Relaxed surfaces of Ni3Cu2 (I4/mmm)

Miller indices refer to the conventional cell with roughly a = 2.5 Å, c = 52.9 Å. A slab's termination, or an adsorbate's site, needn't be the most stable one. Unless it was free, the lattice is the bulk crystal's, which may come from another functional.

A (001) slab (6 Cu and 9 Ni atoms, net moment 5.5 μB), relaxed in RPBE:
15
Lattice="2.5392 0 0 0 2.5392 0 0 0 39.3422" pbc="T T F"
Cu 0 0 7.108
Cu 1.27 1.27 8.942
Cu 0 0 10.835
Ni 1.27 1.27 12.669
Ni 0 0 14.403
Ni 1.27 1.27 16.158
Ni 0 0 17.915
Ni 1.27 1.27 19.671
Ni 0 0 21.427
Ni 1.27 1.27 23.185
Ni 0 0 24.939
Ni 1.27 1.27 26.674
Cu 0 0 28.507
Cu 1.27 1.27 30.4
Cu 0 0 32.234

A (001) slab with H added as an adsorbate (24 Cu, 1 H and 36 Ni atoms, net moment 22.6 μB), relaxed in RPBE with the first 52 atoms held:
61
Lattice="5.0784 0 0 0 5.0784 0 0 0 39.3422" pbc="T T F"
Cu 0 0 5.858
Cu 2.539 0 5.858
Cu 0 2.539 5.858
Cu 2.539 2.539 5.858
Cu 1.27 1.27 7.692
Cu 3.809 1.27 7.692
Cu 1.27 3.809 7.692
Cu 3.809 3.809 7.692
Cu 0 0 9.585
Cu 2.539 0 9.585
Cu 0 2.539 9.585
Cu 2.539 2.539 9.585
Ni 1.27 1.27 11.419
Ni 3.809 1.27 11.419
Ni 1.27 3.809 11.419
Ni 3.809 3.809 11.419
Ni 0 0 13.153
Ni 2.539 0 13.153
Ni 0 2.539 13.153
Ni 2.539 2.539 13.153
Ni 1.27 1.27 14.908
Ni 3.809 1.27 14.908
Ni 1.27 3.809 14.908
Ni 3.809 3.809 14.908
Ni 0 0 16.665
Ni 2.539 0 16.665
Ni 0 2.539 16.665
Ni 2.539 2.539 16.665
Ni 1.27 1.27 18.421
Ni 3.809 1.27 18.421
Ni 1.27 3.809 18.421
Ni 3.809 3.809 18.421
Ni 0 0 20.177
Ni 2.539 0 20.177
Ni 0 2.539 20.177
Ni 2.539 2.539 20.177
Ni 1.27 1.27 21.935
Ni 3.809 1.27 21.935
Ni 1.27 3.809 21.935
Ni 3.809 3.809 21.935
Ni 0 0 23.689
Ni 2.539 0 23.689
Ni 0 2.539 23.689
Ni 2.539 2.539 23.689
Ni 1.27 1.27 25.424
Ni 3.809 1.27 25.424
Ni 1.27 3.809 25.424
Ni 3.809 3.809 25.424
Cu 0 0 27.257
Cu 2.539 0 27.257
Cu 0 2.539 27.257
Cu 2.539 2.539 27.257
Cu 1.27 1.27 29.079
Cu 3.809 1.27 29.141
Cu 1.27 3.809 29.141
Cu 3.809 3.809 29.226
Cu 0.013 0.013 31.019
Cu 2.526 0.013 31.019
Cu 0.013 2.526 31.019
Cu 2.526 2.526 31.019
H 1.27 1.27 31.647

A (001) slab with H added as an adsorbate (24 Cu, 1 H and 36 Ni atoms, net moment 22.7 μB), relaxed in RPBE with the first 52 atoms held:
61
Lattice="5.0784 0 0 0 5.0784 0 0 0 39.3422" pbc="T T F"
Cu 0 0 5.858
Cu 2.539 0 5.858
Cu 0 2.539 5.858
Cu 2.539 2.539 5.858
Cu 1.27 1.27 7.692
Cu 3.809 1.27 7.692
Cu 1.27 3.809 7.692
Cu 3.809 3.809 7.692
Cu 0 0 9.585
Cu 2.539 0 9.585
Cu 0 2.539 9.585
Cu 2.539 2.539 9.585
Ni 1.27 1.27 11.419
Ni 3.809 1.27 11.419
Ni 1.27 3.809 11.419
Ni 3.809 3.809 11.419
Ni 0 0 13.153
Ni 2.539 0 13.153
Ni 0 2.539 13.153
Ni 2.539 2.539 13.153
Ni 1.27 1.27 14.908
Ni 3.809 1.27 14.908
Ni 1.27 3.809 14.908
Ni 3.809 3.809 14.908
Ni 0 0 16.665
Ni 2.539 0 16.665
Ni 0 2.539 16.665
Ni 2.539 2.539 16.665
Ni 1.27 1.27 18.421
Ni 3.809 1.27 18.421
Ni 1.27 3.809 18.421
Ni 3.809 3.809 18.421
Ni 0 0 20.177
Ni 2.539 0 20.177
Ni 0 2.539 20.177
Ni 2.539 2.539 20.177
Ni 1.27 1.27 21.935
Ni 3.809 1.27 21.935
Ni 1.27 3.809 21.935
Ni 3.809 3.809 21.935
Ni 0 0 23.689
Ni 2.539 0 23.689
Ni 0 2.539 23.689
Ni 2.539 2.539 23.689
Ni 1.27 1.27 25.424
Ni 3.809 1.27 25.424
Ni 1.27 3.809 25.424
Ni 3.809 3.809 25.424
Cu 0 0 27.257
Cu 2.539 0 27.257
Cu 0 2.539 27.257
Cu 2.539 2.539 27.257
Cu 1.276 3.809 29.119
Cu 3.802 3.809 29.119
Cu 1.251 1.27 29.182
Cu 3.828 1.27 29.182
Cu 2.539 0.005 30.971
Cu 2.539 2.534 30.971
Cu 0 2.555 31.057
Cu 0 5.063 31.057
H 0 3.809 32.138

A (001) slab with OH added as an adsorbate (24 Cu, 1 H, 36 Ni and 1 O atoms, net moment 22.6 μB), relaxed in RPBE with the first 52 atoms held:
62
Lattice="5.0784 0 0 0 5.0784 0 0 0 39.3422" pbc="T T F"
Cu 0 0 5.858
Cu 2.539 0 5.858
Cu 0 2.539 5.858
Cu 2.539 2.539 5.858
Cu 1.27 1.27 7.692
Cu 3.809 1.27 7.692
Cu 1.27 3.809 7.692
Cu 3.809 3.809 7.692
Cu 0 0 9.585
Cu 2.539 0 9.585
Cu 0 2.539 9.585
Cu 2.539 2.539 9.585
Ni 1.27 1.27 11.419
Ni 3.809 1.27 11.419
Ni 1.27 3.809 11.419
Ni 3.809 3.809 11.419
Ni 0 0 13.153
Ni 2.539 0 13.153
Ni 0 2.539 13.153
Ni 2.539 2.539 13.153
Ni 1.27 1.27 14.908
Ni 3.809 1.27 14.908
Ni 1.27 3.809 14.908
Ni 3.809 3.809 14.908
Ni 0 0 16.665
Ni 2.539 0 16.665
Ni 0 2.539 16.665
Ni 2.539 2.539 16.665
Ni 1.27 1.27 18.421
Ni 3.809 1.27 18.421
Ni 1.27 3.809 18.421
Ni 3.809 3.809 18.421
Ni 0 0 20.177
Ni 2.539 0 20.177
Ni 0 2.539 20.177
Ni 2.539 2.539 20.177
Ni 1.27 1.27 21.935
Ni 3.809 1.27 21.935
Ni 1.27 3.809 21.935
Ni 3.809 3.809 21.935
Ni 0 0 23.689
Ni 2.539 0 23.689
Ni 0 2.539 23.689
Ni 2.539 2.539 23.689
Ni 1.27 1.27 25.424
Ni 3.809 1.27 25.424
Ni 1.27 3.809 25.424
Ni 3.809 3.809 25.424
Cu 0 0 27.257
Cu 2.539 0 27.257
Cu 0 2.539 27.257
Cu 2.539 2.539 27.257
Cu 1.261 3.809 29.138
Cu 3.819 3.809 29.139
Cu 1.238 1.27 29.173
Cu 3.84 1.27 29.17
Cu 2.541 0.013 30.918
Cu 2.541 2.526 30.918
Cu 5.069 0.029 31.105
Cu 5.069 2.51 31.105
O 0.138 3.809 32.612
H 4.429 3.809 33.183

A (001) slab with OH added as an adsorbate (24 Cu, 1 H, 36 Ni and 1 O atoms, net moment 22.6 μB), relaxed in RPBE with the first 52 atoms held:
62
Lattice="5.0784 0 0 0 5.0784 0 0 0 39.3422" pbc="T T F"
Cu 0 0 5.858
Cu 2.539 0 5.858
Cu 0 2.539 5.858
Cu 2.539 2.539 5.858
Cu 1.27 1.27 7.692
Cu 3.809 1.27 7.692
Cu 1.27 3.809 7.692
Cu 3.809 3.809 7.692
Cu 0 0 9.585
Cu 2.539 0 9.585
Cu 0 2.539 9.585
Cu 2.539 2.539 9.585
Ni 1.27 1.27 11.419
Ni 3.809 1.27 11.419
Ni 1.27 3.809 11.419
Ni 3.809 3.809 11.419
Ni 0 0 13.153
Ni 2.539 0 13.153
Ni 0 2.539 13.153
Ni 2.539 2.539 13.153
Ni 1.27 1.27 14.908
Ni 3.809 1.27 14.908
Ni 1.27 3.809 14.908
Ni 3.809 3.809 14.908
Ni 0 0 16.665
Ni 2.539 0 16.665
Ni 0 2.539 16.665
Ni 2.539 2.539 16.665
Ni 1.27 1.27 18.421
Ni 3.809 1.27 18.421
Ni 1.27 3.809 18.421
Ni 3.809 3.809 18.421
Ni 0 0 20.177
Ni 2.539 0 20.177
Ni 0 2.539 20.177
Ni 2.539 2.539 20.177
Ni 1.27 1.27 21.935
Ni 3.809 1.27 21.935
Ni 1.27 3.809 21.935
Ni 3.809 3.809 21.935
Ni 0 0 23.689
Ni 2.539 0 23.689
Ni 0 2.539 23.689
Ni 2.539 2.539 23.689
Ni 1.27 1.27 25.424
Ni 3.809 1.27 25.424
Ni 1.27 3.809 25.424
Ni 3.809 3.809 25.424
Cu 0 0 27.257
Cu 2.539 0 27.257
Cu 0 2.539 27.257
Cu 2.539 2.539 27.257
Cu 1.27 1.27 29.093
Cu 3.809 1.27 29.155
Cu 1.27 3.809 29.155
Cu 3.809 3.809 29.213
Cu 2.557 2.557 31.014
Cu 5.061 2.557 31.014
Cu 2.557 5.061 31.014
Cu 5.061 5.061 31.014
O 1.27 1.27 32.262
H 1.27 1.27 33.237
